Relaxed point defects in Sc4N3 (R-3m)

Each is one defect in a periodic cell, named by the atoms that it adds and removes. Nearby atoms may have rearranged, and its site needn't be the most stable one. Unless it was free, the lattice is the bulk crystal's, which may come from another functional.

O in place of one N atom (N26OSc36), relaxed in r2SCAN:
63
Lattice="4.8103 8.3316 0 -9.6205 0 0 -1.6034 0.9257 10.5077" pbc="T T T"
O -9.616 0.002 0.002
N -6.424 0.002 0.001
N -3.19 0.002 0.002
N -8.02 2.767 0.002
N -4.807 2.779 0.003
N -1.592 2.768 0.002
N -6.403 5.568 0.002
N -3.209 5.569 0.002
N 0.004 5.556 0
Sc -6.409 1.854 1.253
Sc -3.204 1.854 1.253
Sc 0.004 1.887 1.271
Sc -4.806 4.63 1.253
Sc -1.599 4.631 1.251
Sc 1.607 4.631 1.252
Sc -3.174 7.391 1.27
Sc 0.004 7.407 1.251
Sc 3.182 7.391 1.271
N -8.021 0.923 2.641
N -1.591 0.923 2.642
N 0.004 3.698 2.645
N -4.806 6.492 2.641
N -1.606 6.486 2.645
N 1.614 6.486 2.645
N -4.806 0.928 2.657
N -6.41 3.705 2.657
N -3.203 3.705 2.657
Sc -8.01 2.78 3.772
Sc -4.806 2.779 3.772
Sc -1.602 2.78 3.771
Sc -6.408 5.554 3.772
Sc -3.204 5.554 3.77
Sc 0.004 5.557 3.764
Sc -4.806 8.334 3.77
Sc -1.598 8.336 3.77
Sc 1.606 8.336 3.772
Sc -8.011 0.926 6.739
Sc -4.808 0.926 6.74
Sc -1.6 0.928 6.74
Sc -6.41 3.705 6.747
Sc -3.202 3.708 6.74
Sc 0.003 3.708 6.738
Sc -4.804 6.482 6.739
Sc -1.6 6.483 6.738
Sc 1.604 6.482 6.738
N -8.02 2.776 7.865
N -4.8 2.776 7.867
N -1.599 2.77 7.869
N -6.41 5.564 7.866
N -3.203 5.557 7.854
N 0.004 5.556 7.853
N -4.815 8.339 7.869
N -1.6 8.334 7.854
N 1.616 8.339 7.87
Sc -9.588 1.87 9.239
Sc -3.232 1.87 9.24
Sc -6.41 7.375 9.239
Sc -6.41 1.854 9.259
Sc -8.013 4.631 9.258
Sc -4.807 4.631 9.259
Sc -1.599 4.632 9.257
Sc -3.202 7.408 9.257
Sc 0.003 7.408 9.257

One interstitial H atom (HN9Sc12, net moment 1.2 μB), relaxed in r2SCAN with the lattice free:
22
Lattice="-9.6123 0 0 -14.4184 -2.7785 -0.0011 0 -1.848 10.4585" pbc="T T T"
Sc -11.218 -0.93 1.204
Sc -8.014 -0.931 1.199
Sc -4.81 -0.931 1.199
N -16.024 -1.862 2.603
N -12.817 -1.856 2.601
N -9.619 -1.856 2.601
Sc -17.638 -2.778 3.713
Sc -14.41 -2.778 3.713
Sc -11.218 -2.796 3.713
H -1.605 -0.928 5.179
Sc -12.832 -1.857 6.645
Sc -9.604 -1.857 6.645
Sc -6.412 -1.838 6.645
N -14.425 -2.779 7.756
N -11.218 -2.773 7.755
N -8.01 -2.779 7.756
Sc -19.228 -3.704 9.159
Sc -16.024 -3.704 9.154
Sc -12.82 -3.704 9.159
N -9.615 -1.852 10.409
N -6.412 -1.852 10.409
N -3.208 -1.852 10.409

One N vacancy (N26Sc36), relaxed in r2SCAN:
62
Lattice="4.8103 8.3316 0 -9.6205 0 0 -1.6034 0.9257 10.5077" pbc="T T T"
N -6.428 0 0
N -3.192 0 0
N -4.81 2.777 0.006
N -1.596 2.764 0
N 1.596 2.765 0
N -3.214 5.567 0
N 3.214 5.567 0
Sc -6.417 1.85 1.251
Sc -3.203 1.849 1.252
Sc 0 1.929 1.299
Sc -4.81 4.633 1.251
Sc -1.601 4.63 1.255
Sc 1.601 4.63 1.255
Sc -3.14 7.368 1.298
Sc 0.001 7.403 1.255
Sc 3.14 7.367 1.299
N 0 3.695 2.639
N -1.61 6.484 2.639
N 1.61 6.484 2.639
N -8.02 0.924 2.653
N -4.81 0.924 2.656
N -1.601 0.924 2.655
N -6.415 3.704 2.657
N -3.205 3.704 2.656
N -4.81 6.483 2.653
Sc -8.007 2.781 3.782
Sc -4.81 2.777 3.771
Sc -1.613 2.78 3.783
Sc -6.412 5.544 3.782
Sc -3.208 5.544 3.779
Sc 0 5.554 3.77
Sc -4.81 8.332 3.752
Sc -1.595 8.337 3.779
Sc 1.596 8.338 3.783
Sc -8.01 0.919 6.725
Sc -4.819 0.92 6.729
Sc -6.414 3.703 6.737
Sc -3.206 3.713 6.729
Sc -0.001 3.713 6.725
Sc -4.801 6.477 6.725
Sc -1.604 6.48 6.737
Sc 1.594 6.476 6.725
Sc -1.603 0.926 6.756
N -8.024 2.773 7.868
N -4.804 2.773 7.868
N -1.603 2.774 7.854
N -6.414 5.562 7.868
N -3.208 5.554 7.852
N 0.001 5.554 7.851
N -4.813 8.333 7.852
N -1.603 8.333 7.852
N 1.606 8.333 7.854
Sc -9.554 1.89 9.208
Sc -3.273 1.89 9.21
Sc -6.414 7.329 9.208
Sc -6.414 1.854 9.253
Sc -8.015 4.627 9.253
Sc -4.813 4.628 9.253
Sc -1.603 4.625 9.256
Sc -3.21 7.408 9.256
Sc 0.004 7.408 9.256
N -1.603 6.48 10.502

One interstitial He atom (HeN9Sc12), relaxed in r2SCAN with the lattice free:
22
Lattice="-9.6346 0 0 -14.452 -2.7838 0.0008 0 -1.8599 10.6297" pbc="T T T"
N -20.876 -2.767 0
N -17.664 -2.767 0.001
N -14.452 -2.767 0
Sc -11.239 -0.912 1.246
Sc -4.819 -0.912 1.246
Sc -8.029 -0.908 1.25
N -16.056 -1.839 2.651
N -12.846 -1.84 2.653
N -9.637 -1.839 2.651
Sc -17.664 -2.764 3.733
Sc -14.453 -2.767 3.783
Sc -11.24 -2.767 3.783
He -17.664 -2.761 5.667
Sc -12.846 -1.881 6.873
Sc -9.668 -1.825 6.871
Sc -6.391 -1.825 6.871
N -14.453 -2.771 7.979
N -11.24 -2.771 7.979
N -8.029 -2.771 7.969
Sc -19.262 -3.695 9.382
Sc -16.065 -3.695 9.382
Sc -12.846 -3.707 9.382
